Relaxed structures: Fm-3m SrF2(110) on P21/c Ca3WO6(001)

4 cells of SrF2(110) on 3 of Ca3WO6(001), with [001] along [010]; the film is strained by +1.4% and +0.7% in the plane and −0.8% along its normal. The learned potential PET-MAD placed the film on the substrate, for up to three pairs of terminations. DFT then relaxed up to 6 Å on each side of the interface, with the rest of the substrate held and the rest of the film rigid, and the same atoms of each slab alone.

The interface (45 Ca, 72 F, 90 O, 36 Sr and 15 W atoms), relaxed in r2SCAN+rVV10:
258
Lattice="0 5.8114 0 -16.5544 0 0 0 0 50.4" pbc="T T F"
O -15.606 4.418 6.693
O -10.088 4.418 6.693
O -4.57 4.418 6.693
O -14.919 1.131 7.223
O -9.401 1.131 7.223
O -3.882 1.131 7.223
Ca -13.762 3.073 7.262
Ca -8.244 3.073 7.262
Ca -2.726 3.073 7.262
W -16.267 5.799 7.662
W -10.748 5.799 7.662
W -5.23 5.799 7.662
O -11.954 1.487 7.856
O -6.436 1.487 7.856
O -0.918 1.487 7.856
O -12.36 4.713 7.968
O -6.842 4.713 7.968
O -1.324 4.713 7.968
Ca -13.49 0.414 9.323
Ca -7.972 0.414 9.323
Ca -2.453 0.414 9.323
O -15.659 5.412 9.333
O -10.141 5.412 9.333
O -4.623 5.412 9.333
Ca -11.102 3.156 9.382
Ca -5.584 3.156 9.382
Ca -0.066 3.156 9.382
O -14.311 2.666 9.567
O -8.793 2.666 9.567
O -3.275 2.666 9.567
O -12.152 1.844 10.943
O -6.634 1.844 10.943
O -1.116 1.844 10.943
O -12.756 4.499 10.862
O -7.238 4.499 10.862
O -1.72 4.499 10.862
W -13.715 2.919 11.377
W -8.197 2.919 11.377
W -2.679 2.919 11.377
Ca -16.463 5.791 11.451
Ca -10.945 5.791 11.451
Ca -5.427 5.791 11.451
O -15.27 3.922 11.799
O -9.752 3.922 11.799
O -4.234 3.922 11.799
O -14.618 1.302 11.961
O -9.1 1.302 11.961
O -3.582 1.302 11.961
O -13.069 3.217 13.189
O -7.551 3.217 13.189
O -2.033 3.217 13.189
Ca -16.376 2.558 13.338
Ca -10.858 2.558 13.338
Ca -5.34 2.558 13.338
Ca -13.802 5.464 13.434
Ca -8.284 5.464 13.434
Ca -2.766 5.464 13.434
O -11.591 0.311 13.583
O -6.073 0.311 13.583
O -0.555 0.311 13.583
O -15.56 4.208 14.811
O -10.042 4.208 14.811
O -4.524 4.208 14.811
O -14.908 1.016 14.973
O -9.39 1.016 14.973
O -3.872 1.016 14.973
W -16.481 0 15.378
W -10.963 0 15.378
W -5.445 0 15.378
Ca -13.722 2.906 15.378
Ca -8.204 2.906 15.378
Ca -2.686 2.906 15.378
O -12.536 4.796 15.782
O -7.018 4.796 15.782
O -1.5 4.796 15.782
O -11.884 1.604 15.944
O -6.365 1.604 15.944
O -0.847 1.604 15.944
O -15.853 5.5 17.173
O -10.335 5.5 17.173
O -4.817 5.5 17.173
Ca -13.642 0.348 17.321
Ca -8.123 0.348 17.321
Ca -2.605 0.348 17.321
Ca -11.068 3.253 17.418
Ca -5.549 3.253 17.418
Ca -0.031 3.253 17.418
O -14.374 2.595 17.567
O -8.856 2.595 17.567
O -3.338 2.595 17.567
O -12.825 4.51 18.795
O -7.307 4.51 18.795
O -1.789 4.51 18.795
O -12.173 1.89 18.957
O -6.655 1.89 18.957
O -1.137 1.89 18.957
Ca -16.505 0 19.361
Ca -10.987 0 19.361
Ca -5.469 0 19.361
W -13.746 2.906 19.361
W -8.228 2.906 19.361
W -2.71 2.906 19.361
O -15.319 3.922 19.766
O -9.801 3.922 19.766
O -4.283 3.922 19.766
O -14.667 1.302 19.928
O -9.149 1.302 19.928
O -3.631 1.302 19.928
O -2.051 3.246 21.12
O -13.138 3.208 21.168
O -7.612 3.232 21.167
Ca -16.411 2.515 21.253
Ca -5.404 2.525 21.261
Ca -10.941 2.58 21.298
Ca -13.866 5.456 21.385
Ca -2.797 5.486 21.384
O -0.627 0.316 21.514
Ca -8.372 5.504 21.475
O -11.574 0.266 21.56
O -6.135 0.284 21.556
O -15.652 4.216 22.613
O -4.667 4.122 22.802
O -14.966 1.001 22.937
O -3.949 1.027 22.948
O -10.106 4.209 22.861
O -9.552 1.141 23.181
Ca -2.687 2.908 23.22
W -16.521 5.768 23.328
Ca -8.098 2.967 23.395
W -11.143 5.803 23.398
W -5.513 5.785 23.384
Ca -13.979 2.996 23.503
O -12.698 4.827 23.738
O -1.591 4.806 23.706
O -0.908 1.567 23.838
O -7.169 4.934 23.797
O -12.118 1.576 23.853
O -6.381 1.616 23.941
Ca -10.725 3.021 24.851
Ca -2.682 0.499 25.122
Ca -5.15 3.098 25.13
O -15.907 5.336 25.062
O -4.803 5.418 25.073
Ca -8.382 0.53 25.238
Ca -13.895 0.586 25.217
O -10.565 5.44 25.206
Ca -0.42 3.214 25.32
O -2.987 2.738 25.467
O -14.856 2.535 25.554
O -8.647 2.755 25.69
F -12.143 2.872 26.546
F -1.892 5.801 27.157
F -5.402 2.241 27.263
F -13.275 5.707 27.355
F -8.757 5.733 27.449
F -0.653 3.018 27.604
Sr -14.629 3.624 27.598
Sr -11.027 4.615 27.596
Sr -7.405 3.654 27.705
Sr -3.093 3.724 27.653
F -5.247 4.837 27.801
F -9.575 3.236 28.935
F -12.633 3.344 29.208
Sr -0.94 0.886 29.342
Sr -5.043 0.768 29.447
F -15.407 5.243 29.395
F -3.018 2.23 29.515
F -15.376 2.261 29.522
F -6.995 2.264 29.635
F -2.947 5.217 29.632
F -11.198 0.05 29.674
Sr -13.433 0.911 29.656
Sr -8.977 0.944 29.705
F -7.149 5.224 29.682
F -0.912 2.308 31.489
Sr -15.437 3.772 31.526
Sr -11.29 3.83 31.479
F -0.875 5.234 31.508
F -13.313 2.321 31.633
F -5.029 2.3 31.565
F -9.249 2.36 31.627
Sr -2.977 3.748 31.571
Sr -7.087 3.763 31.612
F -13.369 5.226 31.554
F -9.204 5.214 31.597
F -5.046 5.191 31.571
Sr -13.337 0.856 33.58
Sr -9.199 0.856 33.58
Sr -5.06 0.856 33.58
Sr -0.921 0.856 33.58
F -15.407 2.297 33.58
F -11.268 2.297 33.58
F -7.129 2.297 33.58
F -2.991 2.297 33.58
F -15.406 5.227 33.58
F -11.268 5.227 33.58
F -7.129 5.227 33.58
F -2.991 5.227 33.58
F -13.337 2.322 35.605
F -9.199 2.322 35.605
F -5.06 2.322 35.605
F -0.921 2.322 35.605
Sr -15.406 3.762 35.605
Sr -11.268 3.762 35.605
Sr -7.129 3.762 35.605
Sr -2.991 3.762 35.605
F -13.337 5.203 35.605
F -9.199 5.203 35.605
F -5.06 5.203 35.605
F -0.921 5.203 35.605
Sr -13.337 0.856 37.63
Sr -9.199 0.856 37.63
Sr -5.06 0.856 37.63
Sr -0.921 0.856 37.63
F -15.407 2.297 37.63
F -11.268 2.297 37.63
F -7.129 2.297 37.63
F -2.991 2.297 37.63
F -15.406 5.227 37.63
F -11.268 5.227 37.63
F -7.129 5.227 37.63
F -2.991 5.227 37.63
Sr -15.407 3.762 39.633
Sr -11.269 3.762 39.633
Sr -7.13 3.762 39.633
Sr -2.991 3.762 39.633
F -13.336 2.316 39.67
F -9.198 2.316 39.67
F -5.059 2.316 39.67
F -0.921 2.316 39.67
F -13.337 5.206 39.668
F -9.198 5.206 39.668
F -5.06 5.206 39.668
F -0.921 5.206 39.668
Sr -13.339 0.857 41.743
Sr -9.2 0.857 41.743
Sr -5.062 0.857 41.743
Sr -0.923 0.857 41.743
F -15.406 2.293 41.654
F -11.267 2.293 41.654
F -7.129 2.293 41.654
F -2.99 2.293 41.654
F -15.406 5.231 41.652
F -11.267 5.231 41.652
F -7.129 5.231 41.652
F -2.99 5.231 41.652
Sr -15.407 3.762 43.543
Sr -11.268 3.762 43.543
Sr -7.13 3.762 43.543
Sr -2.991 3.762 43.543
F -13.336 2.416 43.675
F -9.197 2.416 43.675
F -5.059 2.416 43.675
F -0.92 2.416 43.675
F -13.336 5.108 43.668
F -9.198 5.108 43.668
F -5.059 5.108 43.668
F -0.92 5.108 43.668

The strained slab of Fm-3m SrF2(110) alone (72 F and 36 Sr atoms), relaxed in r2SCAN+rVV10:
108
Lattice="0 5.8114 0 -16.5544 0 0 0 0 30.24" pbc="T T F"
F -13.342 2.415 7.051
F -9.204 2.415 7.051
F -5.065 2.415 7.051
F -0.927 2.415 7.051
F -13.343 5.107 7.056
F -9.204 5.107 7.056
F -5.066 5.107 7.056
F -0.927 5.107 7.056
Sr -15.413 3.762 7.183
Sr -11.274 3.762 7.183
Sr -7.136 3.762 7.183
Sr -2.997 3.762 7.183
Sr -13.346 0.857 8.98
Sr -9.207 0.857 8.98
Sr -5.068 0.857 8.98
Sr -0.93 0.857 8.98
F -15.413 2.293 9.071
F -11.275 2.293 9.071
F -7.136 2.293 9.071
F -2.998 2.293 9.071
F -15.413 5.231 9.072
F -11.275 5.231 9.072
F -7.136 5.231 9.072
F -2.997 5.231 9.072
F -13.344 2.317 11.058
F -9.205 2.317 11.058
F -5.066 2.317 11.058
F -0.928 2.317 11.058
Sr -15.414 3.762 11.092
Sr -11.275 3.762 11.092
Sr -7.137 3.762 11.092
Sr -2.998 3.762 11.092
F -13.344 5.205 11.059
F -9.205 5.205 11.059
F -5.067 5.205 11.059
F -0.928 5.205 11.059
Sr -13.344 0.856 13.095
Sr -9.206 0.856 13.095
Sr -5.067 0.856 13.095
Sr -0.928 0.856 13.095
F -15.414 2.296 13.095
F -11.275 2.296 13.095
F -7.136 2.296 13.095
F -2.998 2.296 13.095
F -15.414 5.227 13.095
F -11.275 5.227 13.095
F -7.136 5.227 13.095
F -2.998 5.227 13.095
F -13.344 2.321 15.12
F -9.206 2.321 15.12
F -5.067 2.321 15.12
F -0.928 2.321 15.12
Sr -15.414 3.762 15.12
Sr -11.275 3.762 15.12
Sr -7.136 3.762 15.12
Sr -2.998 3.762 15.12
F -13.344 5.202 15.12
F -9.206 5.202 15.12
F -5.067 5.202 15.12
F -0.928 5.202 15.12
Sr -13.344 0.856 17.145
Sr -9.206 0.856 17.145
Sr -5.067 0.856 17.145
Sr -0.928 0.856 17.145
F -15.414 2.296 17.145
F -11.275 2.296 17.145
F -7.136 2.296 17.145
F -2.998 2.296 17.145
F -15.414 5.227 17.145
F -11.275 5.227 17.145
F -7.136 5.227 17.145
F -2.998 5.227 17.145
Sr -15.414 3.762 19.148
Sr -11.276 3.762 19.148
Sr -7.137 3.762 19.148
Sr -2.998 3.762 19.148
F -13.344 2.315 19.185
F -9.205 2.315 19.185
F -5.066 2.315 19.185
F -0.928 2.315 19.185
F -13.344 5.205 19.183
F -9.205 5.205 19.183
F -5.067 5.205 19.183
F -0.928 5.205 19.183
F -15.413 2.293 21.169
F -11.274 2.293 21.169
F -7.136 2.293 21.169
F -2.997 2.293 21.169
F -15.413 5.23 21.167
F -11.274 5.23 21.167
F -7.136 5.23 21.167
F -2.997 5.23 21.167
Sr -13.346 0.856 21.258
Sr -9.207 0.856 21.258
Sr -5.069 0.856 21.258
Sr -0.93 0.856 21.258
Sr -15.414 3.762 23.057
Sr -11.275 3.762 23.057
Sr -7.137 3.762 23.057
Sr -2.998 3.762 23.057
F -13.343 2.415 23.19
F -9.204 2.415 23.19
F -5.066 2.415 23.19
F -0.927 2.415 23.19
F -13.343 5.108 23.182
F -9.205 5.108 23.182
F -5.066 5.108 23.182
F -0.927 5.108 23.182

The interface (45 Ca, 72 F, 90 O, 36 Sr and 15 W atoms), relaxed in r2SCAN+rVV10:
258
Lattice="0 5.8114 0 -16.5544 0 0 0 0 50.4" pbc="T T F"
O -15.882 5.48 6.695
O -10.364 5.48 6.695
O -4.846 5.48 6.695
Ca -13.874 0.311 7.035
Ca -8.356 0.311 7.035
Ca -2.838 0.311 7.035
O -14.165 2.595 7.016
O -8.647 2.595 7.016
O -3.129 2.595 7.016
Ca -16.302 3.37 7.06
Ca -10.784 3.37 7.06
Ca -5.266 3.37 7.06
O -12.785 4.553 8.311
O -7.267 4.553 8.311
O -1.749 4.553 8.311
O -11.997 1.985 8.494
O -6.479 1.985 8.494
O -0.961 1.985 8.494
Ca -16.481 0.022 8.822
Ca -10.963 0.022 8.822
Ca -5.445 0.022 8.822
W -13.625 2.909 8.817
W -8.107 2.909 8.817
W -2.589 2.909 8.817
O -15.255 3.881 9.2
O -9.737 3.881 9.2
O -4.219 3.881 9.2
O -14.523 1.234 9.3
O -9.005 1.234 9.3
O -3.487 1.234 9.3
O -13.078 3.202 10.645
O -7.56 3.202 10.645
O -2.042 3.202 10.645
Ca -16.372 2.562 10.771
Ca -10.854 2.562 10.771
Ca -5.335 2.562 10.771
Ca -13.797 5.456 10.869
Ca -8.279 5.456 10.869
Ca -2.761 5.456 10.869
O -11.591 0.319 11.029
O -6.073 0.319 11.029
O -0.554 0.319 11.029
O -15.56 4.208 12.247
O -10.042 4.208 12.247
O -4.524 4.208 12.247
O -14.908 1.016 12.409
O -9.39 1.016 12.409
O -3.872 1.016 12.409
W -16.481 0 12.813
W -10.963 0 12.813
W -5.445 0 12.813
Ca -13.722 2.906 12.813
Ca -8.204 2.906 12.813
Ca -2.686 2.906 12.813
O -12.536 4.796 13.218
O -7.018 4.796 13.218
O -1.5 4.796 13.218
O -11.884 1.604 13.38
O -6.365 1.604 13.38
O -0.847 1.604 13.38
O -15.853 5.5 14.608
O -10.335 5.5 14.608
O -4.817 5.5 14.608
Ca -13.642 0.348 14.757
Ca -8.123 0.348 14.757
Ca -2.605 0.348 14.757
Ca -11.068 3.253 14.853
Ca -5.549 3.253 14.853
Ca -0.031 3.253 14.853
O -14.374 2.595 15.002
O -8.856 2.595 15.002
O -3.338 2.595 15.002
O -12.825 4.51 16.23
O -7.307 4.51 16.23
O -1.789 4.51 16.23
O -12.173 1.89 16.393
O -6.655 1.89 16.393
O -1.137 1.89 16.393
Ca -16.505 0 16.797
Ca -10.987 0 16.797
Ca -5.469 0 16.797
W -13.746 2.906 16.797
W -8.228 2.906 16.797
W -2.71 2.906 16.797
O -15.319 3.922 17.201
O -9.801 3.922 17.201
O -4.283 3.922 17.201
O -14.667 1.302 17.363
O -9.149 1.302 17.363
O -3.631 1.302 17.363
O -13.118 3.217 18.592
O -7.6 3.217 18.592
O -2.082 3.217 18.592
Ca -16.425 2.558 18.74
Ca -10.907 2.558 18.74
Ca -5.389 2.558 18.74
Ca -13.851 5.464 18.837
Ca -8.333 5.464 18.837
Ca -2.815 5.464 18.837
O -11.64 0.311 18.986
O -6.122 0.311 18.986
O -0.604 0.311 18.986
O -15.609 4.208 20.214
O -10.091 4.208 20.214
O -4.573 4.208 20.214
O -9.453 1.036 20.345
O -3.935 0.998 20.336
O -14.958 1.001 20.401
Ca -13.737 2.899 20.706
Ca -8.214 2.884 20.722
Ca -2.786 2.864 20.702
W -10.997 0.011 20.79
W -5.495 0.001 20.82
W -16.518 5.803 20.798
O -1.527 4.706 21.209
O -12.588 4.789 21.151
O -7.067 4.788 21.236
O -11.959 1.61 21.322
O -0.958 1.56 21.303
O -6.415 1.596 21.401
O -15.944 5.516 22.614
O -4.85 5.536 22.599
O -10.408 5.571 22.583
Ca -2.557 0.23 22.733
Ca -13.672 0.29 22.676
Ca -0.226 3.256 22.738
O -3.576 2.412 22.841
O -14.617 2.61 22.804
Ca -11.069 3.284 22.813
Ca -8.18 0.32 22.861
O -8.787 2.664 22.895
Ca -5.766 3.333 22.943
O -12.782 4.423 24.033
O -1.322 1.752 24.169
O -12.316 1.879 24.202
O -1.684 4.342 24.307
O -7.312 4.532 24.277
W -13.877 2.922 24.418
W -2.889 2.89 24.454
O -6.765 1.978 24.713
W -8.442 2.991 24.682
O -4.265 4.02 24.853
Ca -11.163 0.044 24.998
Ca -5.474 0.082 25.048
O -9.992 3.941 24.969
Ca -16.479 0.04 25.149
O -9.294 1.436 25.222
O -14.589 1.44 25.314
O -15.035 4.012 25.335
O -3.418 1.681 25.707
F -8.172 3.551 26.716
F -11.784 0.418 27.109
F -5.328 0.09 27.254
F -0.267 0.919 27.304
Sr -10.438 2.403 27.419
Sr -14.925 2.56 27.511
F -12.679 3.399 27.546
F -0.375 3.903 27.535
Sr -6.366 2.259 27.583
Sr -2.188 2.392 27.74
F -8.451 1.175 27.923
F -4.309 3.172 28.216
Sr -12.559 5.269 29.317
F -14.655 0.98 29.362
F -10.438 3.884 29.384
F -2.337 0.873 29.516
F -6.616 3.833 29.499
F -14.733 3.941 29.519
Sr -4.447 5.207 29.514
Sr -0.199 5.336 29.525
F -10.636 0.976 29.565
Sr -8.499 5.383 29.596
F -6.363 0.904 29.68
F -2.194 3.912 29.651
F -12.605 3.875 31.45
F -12.666 0.947 31.497
F -0.2 1.001 31.497
Sr -14.661 2.42 31.515
Sr -10.585 2.421 31.519
F -4.39 3.833 31.549
F -4.33 0.949 31.554
F -8.518 0.995 31.569
Sr -6.442 2.417 31.56
Sr -2.308 2.408 31.574
F -8.527 3.862 31.578
F -0.184 3.86 31.551
F -14.706 0.954 33.553
F -10.567 0.954 33.553
F -6.428 0.954 33.553
F -2.29 0.954 33.553
F -14.705 3.885 33.553
F -10.567 3.885 33.553
F -6.428 3.885 33.553
F -2.29 3.885 33.553
Sr -12.636 5.325 33.553
Sr -8.498 5.325 33.553
Sr -4.359 5.325 33.553
Sr -0.22 5.325 33.553
F -12.636 0.979 35.578
F -8.498 0.979 35.578
F -4.359 0.979 35.578
F -0.22 0.979 35.578
Sr -14.705 2.419 35.579
Sr -10.567 2.419 35.579
Sr -6.428 2.419 35.579
Sr -2.29 2.419 35.579
F -12.636 3.86 35.578
F -8.498 3.86 35.578
F -4.359 3.86 35.578
F -0.221 3.86 35.578
F -14.706 0.954 37.604
F -10.567 0.954 37.604
F -6.428 0.954 37.604
F -2.29 0.954 37.604
F -14.705 3.885 37.604
F -10.567 3.885 37.604
F -6.428 3.885 37.604
F -2.29 3.885 37.604
Sr -12.636 5.325 37.604
Sr -8.498 5.325 37.604
Sr -4.359 5.325 37.604
Sr -0.22 5.325 37.604
F -12.635 0.973 39.643
F -8.497 0.973 39.643
F -4.358 0.973 39.643
F -0.22 0.973 39.643
Sr -14.706 2.42 39.606
Sr -10.568 2.42 39.606
Sr -6.429 2.42 39.606
Sr -2.291 2.42 39.606
F -12.636 3.863 39.642
F -8.497 3.863 39.642
F -4.359 3.863 39.642
F -0.22 3.863 39.642
F -14.705 0.951 41.627
F -10.566 0.951 41.627
F -6.428 0.951 41.627
F -2.289 0.951 41.627
F -14.705 3.888 41.625
F -10.566 3.888 41.625
F -6.428 3.888 41.625
F -2.289 3.888 41.625
Sr -12.638 5.326 41.716
Sr -8.499 5.326 41.716
Sr -4.361 5.326 41.716
Sr -0.222 5.326 41.716
Sr -14.706 2.42 43.516
Sr -10.567 2.42 43.516
Sr -6.429 2.42 43.516
Sr -2.29 2.42 43.516
F -12.635 1.073 43.648
F -8.496 1.073 43.648
F -4.358 1.073 43.648
F -0.219 1.073 43.648
F -12.635 3.766 43.641
F -8.497 3.766 43.641
F -4.358 3.766 43.641
F -0.22 3.766 43.641
